Relaxed surfaces of Co4N (Pm-3m)

Miller indices refer to the conventional cell with roughly a = 3.7 Å. A slab's termination, or an adsorbate's site, needn't be the most stable one. Unless it was free, the lattice is the bulk crystal's, which may come from another functional.

A (100) slab (12 Co and 3 N atoms, net moment 21.4 μB), relaxed in r2SCAN with the first 5 atoms held:
15
Lattice="3.7046 0 0 0 3.7046 0 0 0 23.2814" pbc="T T F"
Co 0 0 10.715
Co 1.852 1.852 10.715
Co 1.852 0 12.567
Co 0 1.852 12.567
N 1.852 1.852 12.567
Co 1.852 1.852 7.016
Co 0 0 7.095
Co 1.852 0 8.845
Co 0 1.852 8.845
N 1.852 1.852 8.861
Co 0 0 14.436
Co 1.852 1.852 14.44
Co 1.852 0 16.102
Co 0 1.852 16.102
N 1.852 1.852 16.387

A (111) slab (40 Co and 10 N atoms, net moment 71.9 μB), relaxed in r2SCAN:
50
Lattice="5.239 0 0 0 9.0743 0 0 0 24.7142" pbc="T T F"
N 0 9.054 7.017
Co 1.233 0.735 8.063
Co 4.006 0.735 8.063
Co 0 7.64 8.106
Co 0 3.06 8.198
Co 2.62 3.129 8.218
Co 1.413 5.178 8.229
Co 3.826 5.178 8.229
Co 2.62 7.516 8.214
N 2.62 1.479 9.066
N 0 6.041 9.07
Co 0 0 10.216
Co 1.347 2.289 10.223
Co 3.892 2.289 10.223
Co 2.62 4.522 10.196
Co 1.332 6.78 10.183
Co 3.907 6.78 10.183
Co 2.62 9.067 10.183
Co 0 4.565 10.257
N 0 3.024 11.289
N 2.62 7.564 11.289
Co 0 1.512 12.357
Co 2.62 1.512 12.357
Co 1.322 3.771 12.354
Co 3.917 3.771 12.354
Co 0 6.05 12.357
Co 2.62 6.05 12.357
Co 1.322 8.328 12.36
Co 3.917 8.328 12.36
N 0 0.001 13.425
N 2.62 4.535 13.425
Co 1.347 0.735 14.491
Co 3.892 0.735 14.491
Co 0 3.025 14.498
Co 2.62 3.032 14.531
Co 1.332 5.319 14.532
Co 3.907 5.319 14.532
Co 0 7.534 14.457
Co 2.62 7.577 14.518
N 2.62 1.546 15.648
N 0 6.058 15.644
Co 2.62 4.583 16.5
Co 1.413 6.921 16.485
Co 3.826 6.921 16.485
Co 0 9.039 16.517
Co 2.62 8.971 16.496
Co 0 4.459 16.608
Co 1.233 2.29 16.651
Co 4.006 2.29 16.651
N 0 3.045 17.697

A (210) slab (28 Co and 7 N atoms, net moment 50.6 μB), relaxed in r2SCAN with the first 12 atoms held:
35
Lattice="3.7046 0 0 0 8.2837 0 0 0 25.6171" pbc="T T F"
Co 0 3.313 11.152
Co 1.852 7.455 11.152
Co 1.852 1.657 11.98
Co 0 5.799 11.98
N 1.852 5.799 11.98
Co 0 0 12.809
Co 1.852 4.142 12.809
Co 0 2.485 13.637
N 1.852 2.485 13.637
Co 1.852 6.627 13.637
Co 1.852 0.828 14.465
Co 0 4.97 14.465
N 1.852 7.448 6.974
Co 0 7.511 7.171
Co 1.852 5.903 7.986
Co 0 1.596 8.133
Co 1.852 0.06 8.611
N 1.852 4.132 8.554
Co 0 4.087 8.757
Co 1.852 2.506 9.457
Co 0 6.605 9.481
N 1.852 0.841 10.317
Co 1.852 4.949 10.296
Co 0 0.795 10.456
Co 0 7.508 15.196
Co 1.852 3.377 15.308
N 1.852 7.443 15.287
Co 1.852 5.699 15.996
Co 0 1.585 16.14
Co 0 4.172 16.931
Co 1.852 8.189 17.049
N 1.852 4.143 17.241
Co 1.852 2.221 17.442
Co 0 6.764 17.509
Co 1.852 5.73 18.356

A (211) slab (28 Co and 7 N atoms, net moment 50.5 μB), relaxed in r2SCAN with the first 12 atoms held:
35
Lattice="5.239 0 0 0 6.4165 0 0 0 24.6067" pbc="T T F"
Co 1.31 2.139 10.791
Co 3.929 2.139 10.791
N 0 1.069 11.547
Co 0 4.278 11.547
Co 2.62 4.278 11.547
Co 1.31 0 12.303
Co 3.929 0 12.303
Co 0 2.139 13.06
Co 2.62 2.139 13.06
N 2.62 5.347 13.06
Co 1.31 4.278 13.816
Co 3.929 4.278 13.816
Co 0 3.935 7.216
Co 2.62 4.369 7.284
Co 1.431 0.104 7.957
Co 3.808 0.104 7.957
N 0 5.384 8.378
Co 0 2.047 8.547
Co 2.62 2.149 8.463
Co 1.277 4.303 9.318
Co 3.962 4.303 9.318
N 2.62 3.216 10.032
Co 0 6.394 10.034
Co 2.62 0.031 10.053
Co 0 0.038 14.574
Co 2.62 0.061 14.568
N 0 3.161 14.608
Co 1.375 2.136 15.302
Co 3.864 2.136 15.302
Co 2.62 4.333 15.885
Co 0 4.361 16.051
N 2.62 1.121 16.233
Co 1.315 6.29 16.709
Co 3.924 6.29 16.709
N 0 5.397 17.527

A (310) slab (72 Co and 18 N atoms, net moment 129.9 μB), relaxed in r2SCAN:
90
Lattice="7.4091 0 0 0 11.7149 0 0 0 24.5634" pbc="T T F"
Co 1.852 8.99 7.237
N 1.852 2.407 7.446
Co 1.852 4.358 7.398
N 5.557 2.353 7.507
Co 3.727 2.487 7.733
Co 7.387 2.487 7.733
Co 3.834 7.932 7.832
Co 7.279 7.932 7.832
Co 1.852 6.584 8.168
Co 1.852 0.696 8.251
Co 5.557 6.253 8.291
Co 5.557 0.722 8.386
N 1.852 10.534 8.405
N 5.557 10.583 8.687
Co 0.011 4.8 8.782
Co 3.694 4.8 8.782
Co 0.014 10.487 8.816
Co 3.69 10.487 8.816
Co 5.557 3.217 9.158
Co 1.852 2.927 9.323
Co 5.557 8.837 9.353
Co 1.852 8.883 9.54
Co 0.041 1.154 9.89
Co 3.663 1.154 9.89
N 5.557 7.085 9.95
N 1.852 7.064 10.032
Co 3.709 6.988 10.06
Co 7.405 6.988 10.06
Co 1.852 11.143 10.423
Co 1.852 5.263 10.465
Co 5.557 11.11 10.522
Co 5.557 5.294 10.565
N 5.557 3.489 11.015
N 1.852 3.516 11.085
Co 3.707 3.484 11.124
Co 7.407 3.484 11.124
Co 3.706 9.421 11.115
Co 7.408 9.421 11.115
Co 1.852 1.739 11.658
Co 5.557 1.744 11.651
Co 5.557 7.72 11.69
Co 1.852 7.672 11.758
N 1.852 11.688 12.228
Co 0 0 12.282
Co 3.705 0 12.282
N 5.557 0.026 12.335
Co 0 5.857 12.282
Co 3.705 5.857 12.282
Co 5.557 4.043 12.805
Co 1.852 3.995 12.873
Co 1.852 9.971 12.913
Co 5.557 9.976 12.905
Co 0.001 2.294 13.449
Co 3.704 2.294 13.449
Co 0.002 8.231 13.439
Co 3.702 8.231 13.439
N 1.852 8.226 13.549
N 5.557 8.198 13.478
Co 1.852 0.605 14.041
Co 1.852 6.421 13.998
Co 5.557 0.572 14.14
Co 5.557 6.452 14.098
Co 0.004 4.726 14.504
Co 3.7 4.726 14.504
N 5.557 4.651 14.532
N 1.852 4.63 14.614
Co 3.746 10.561 14.673
Co 7.368 10.561 14.673
Co 5.557 2.831 15.023
Co 1.852 2.877 15.211
Co 5.557 8.788 15.24
Co 1.852 8.498 15.405
Co 3.719 1.228 15.748
Co 7.395 1.228 15.748
Co 3.715 6.915 15.781
Co 7.399 6.915 15.781
N 1.852 1.132 15.876
N 5.557 1.181 16.158
Co 1.852 10.993 16.178
Co 1.852 5.462 16.273
Co 5.557 11.019 16.313
Co 5.557 5.131 16.395
Co 0.13 3.783 16.732
Co 3.575 3.783 16.732
Co 0.022 9.228 16.831
Co 3.682 9.228 16.831
N 5.557 9.308 17.117
N 1.852 9.362 17.057
Co 5.557 7.357 17.166
Co 5.557 2.724 17.327

A (100) slab (48 Co and 12 N atoms, net moment 85.9 μB), relaxed in r2SCAN:
60
Lattice="3.7046 0 0 0 14.8183 0 0 0 25.1337" pbc="T T F"
Co 1.852 10.09 6.914
Co 1.852 12.771 7.119
Co 0 14.262 7.176
Co 0 11.379 7.251
N 1.852 5.52 8.642
N 1.852 9.218 8.624
Co 1.852 0.006 8.824
N 1.852 1.841 8.775
Co 0 9.328 8.846
Co 0 5.539 8.948
Co 1.852 7.371 8.947
Co 0 1.778 8.966
Co 1.852 3.679 8.977
Co 1.852 11.119 9.046
N 1.852 12.986 9.002
Co 0 12.958 9.208
Co 0 3.676 10.648
Co 1.852 5.554 10.593
Co 0 7.425 10.587
Co 1.852 9.224 10.636
Co 1.852 1.799 10.71
Co 0 0.033 10.815
Co 0 11.074 10.8
Co 1.852 13.026 10.856
N 1.852 5.542 12.432
Co 1.852 3.687 12.513
Co 0 5.525 12.493
Co 1.852 7.401 12.452
Co 0 9.239 12.52
N 1.852 9.246 12.525
Co 0 1.83 12.614
N 1.852 1.836 12.609
Co 1.852 11.096 12.621
Co 0 12.934 12.64
N 1.852 12.951 12.702
Co 1.852 14.81 12.682
Co 0 3.665 14.334
Co 1.852 5.617 14.278
Co 0 7.442 14.319
Co 1.852 9.208 14.424
Co 0 0.016 14.547
Co 1.852 1.815 14.498
Co 0 11.086 14.486
Co 1.852 12.963 14.54
Co 0 5.548 15.926
Co 1.852 3.709 16.088
N 1.852 5.576 16.132
Co 0 9.187 16.167
Co 1.852 11.088 16.156
Co 0 12.948 16.186
Co 1.852 14.78 16.187
Co 0 1.919 16.288
Co 1.852 7.415 16.31
N 1.852 9.251 16.358
N 1.852 1.809 16.51
N 1.852 12.929 16.491
Co 0 3.97 17.883
Co 1.852 5.362 18.015
Co 0 6.853 17.958
Co 1.852 2.681 18.22
